Relaxed structures from a DFT study of N on O's site in amorphous In-Ga oxide (In:Ga = 1:2)

They can include metastable forms and reference structures, such as a clean host or a free molecule. Learned potentials proposed many of the starting structures, and made any amorphous part.

A periodic cell (Ga48In24NO107, charge -1), relaxed in HSE06:
180
Lattice="13.1035 0 0 0 13.1035 0 0 0 13.1035" pbc="T T T"
O 5.534 1.184 0.026
O 3.151 10.035 0.007
O 3.01 12.923 0.028
In 9.313 10.313 0.174
Ga 4.46 6.118 0.359
O 0.702 8.267 0.479
O 6.523 6.517 0.84
O 8.643 8.427 0.827
O 0.575 11.174 0.85
O 6.017 9.519 0.993
O 10.792 0.731 1.145
Ga 3.19 1.309 1.1
O 6.042 3.484 1.155
N 3.687 7.7 1.211
O 8.596 2.831 1.269
In 7.782 4.857 1.327
O 9.722 5.961 1.358
In 6.916 1.592 1.539
Ga 11.675 5.347 1.457
Ga 4.205 9.467 1.477
Ga 0.382 3.13 1.601
O 11.03 9.927 1.553
O 11.568 3.426 1.701
Ga 6.944 8.096 1.69
O 9.076 11.681 1.681
Ga 10.177 2.304 2.021
O 4.287 5.27 2.044
O 1.634 1.888 2.08
O 0.392 4.834 2.284
O 11.986 6.996 2.31
Ga 0.556 7.838 2.295
In 10.112 7.931 2.294
In 11.031 11.963 2.347
O 4.114 0.95 2.604
O 6.854 12.927 2.566
Ga 5.266 3.858 2.845
In 1.324 11.083 2.821
Ga 3.602 6.794 2.934
O 3.304 10.202 2.905
Ga 8.129 11.846 3.235
O 1.762 6.868 3.292
O 7.772 7.776 3.286
O 0.261 9.353 3.321
O 6.947 4.893 3.429
O 12.694 12.373 3.376
O 4.969 8.162 3.533
O 6.46 2.376 3.677
Ga 2.772 1.587 3.773
O 9.639 2.244 3.786
O 3.735 3.268 3.782
O 2.085 12.675 3.927
Ga 0.598 5.502 4.036
In 5.581 0.425 4.095
O 10.131 8.686 4.225
O 7.534 10.428 4.234
O 9.748 12.283 4.186
In 6.257 6.667 4.437
Ga 4.315 9.632 4.485
O 4.303 5.981 4.628
In 8.029 3.452 4.747
Ga 8.367 8.844 4.843
O 4.932 11.459 4.755
Ga 0.368 0.084 4.857
O 1.278 1.784 4.869
O 12.443 4.094 4.894
In 12.084 8.936 4.906
O 12.758 6.825 5.04
Ga 3.617 4.406 5.22
O 9.73 5.135 5.154
O 1.792 4.686 5.303
O 3.968 0.93 5.364
In 10.135 1.013 5.356
O 7.117 12.873 5.444
O 2.86 9.846 5.68
O 11.623 10.844 5.744
In 3.05 12.023 5.684
Ga 0.712 3.241 5.767
Ga 6.492 11.067 5.779
Ga 9.896 11.296 5.84
O 7.641 7.415 5.863
O 5.699 9.303 5.937
O 12.108 0.909 5.95
Ga 11.321 4.875 6.102
O 0.995 12.169 6.294
O 8.668 2.139 6.397
O 7.308 4.745 6.425
Ga 8.693 5.981 6.396
O 8.816 9.956 6.447
O 4.592 3.651 6.541
Ga 4.537 1.853 6.849
Ga 0.334 7.105 6.762
O 12.837 8.816 6.853
O 9.481 12.722 6.912
Ga 7.666 0.419 7.136
O 2.125 7.423 7.169
O 5.147 6.519 7.333
O 12.536 5.671 7.446
Ga 2.643 9.226 7.367
In 12.908 10.885 7.418
O 0.464 2.837 7.536
O 10.69 3.848 7.519
Ga 5.809 8.302 7.458
O 3.628 12.023 7.645
O 6.005 1.167 7.701
Ga 12.683 1.248 7.721
O 6.777 11.394 7.657
Ga 6.246 5.051 7.898
Ga 3.384 6.326 7.936
O 9.679 6.305 7.859
O 3.194 1.682 8.142
Ga 9.545 2.499 8.145
O 2.526 4.73 8.086
O 4.201 8.921 8.348
Ga 8.314 10.197 8.273
O 11.062 1.39 8.534
O 1.493 10.109 8.524
O 7.2 8.727 8.557
Ga 2.606 0.049 8.75
O 0.681 0.086 8.773
O 8.364 1.159 8.823
In 0.545 4.523 8.856
O 5.64 3.774 9.01
In 5.133 11.462 9.027
Ga 10.494 4.956 9.071
O 9.794 9.164 9.145
O 11.684 11.33 9.068
In 3.638 3.363 9.268
O 7.141 5.989 9.275
In 8.735 7.401 9.401
O 8.735 11.502 9.546
In 10.264 12.917 9.53
O 9.171 3.701 9.606
In 6.533 1.921 9.672
O 3.646 6.606 9.732
O 12.022 4.08 10.067
O 0.677 6.319 10.112
O 3.502 12.327 10.139
Ga 11.034 9.984 10.174
Ga 4.148 8.429 10.258
Ga 1.168 9.771 10.279
O 10.359 6.299 10.374
O 6.219 12.886 10.417
O 5.205 9.998 10.503
O 2.112 4.022 10.597
O 12.619 9.029 10.742
Ga 0.397 13.101 10.666
O 4.614 2.176 10.771
Ga 2.322 5.921 10.832
O 1.718 1.198 10.947
O 2.416 8.656 11.011
Ga 7.818 12.21 10.993
O 11.803 0.351 11.158
In 6.55 5.99 11.242
O 1.021 11.39 11.237
In 12.155 6.884 11.25
Ga 8.798 3.531 11.425
O 7.992 7.706 11.437
O 9.168 0.255 11.458
O 7.136 2.809 11.491
In 4.437 0.254 11.619
O 5.186 7.607 11.627
Ga 1.919 2.711 11.9
Ga 11.974 3.727 11.873
O 10.818 10.678 11.888
In 6.443 9.22 11.978
O 10.392 2.772 12.106
O 5.076 4.872 12.133
O 7.669 10.844 12.168
O 8.391 5.181 12.269
Ga 10.583 0.908 12.416
Ga 5.304 3.018 12.451
O 2.632 6.253 12.537
Ga 9.301 6.93 12.624
O 10.892 7.899 12.584
O 12.016 5.343 12.728
O 0.315 2.956 12.801
Ga 2.022 11.43 12.839
Ga 2.464 8.125 12.925
In 12.333 9.675 13.03
O 3.331 2.745 13.064
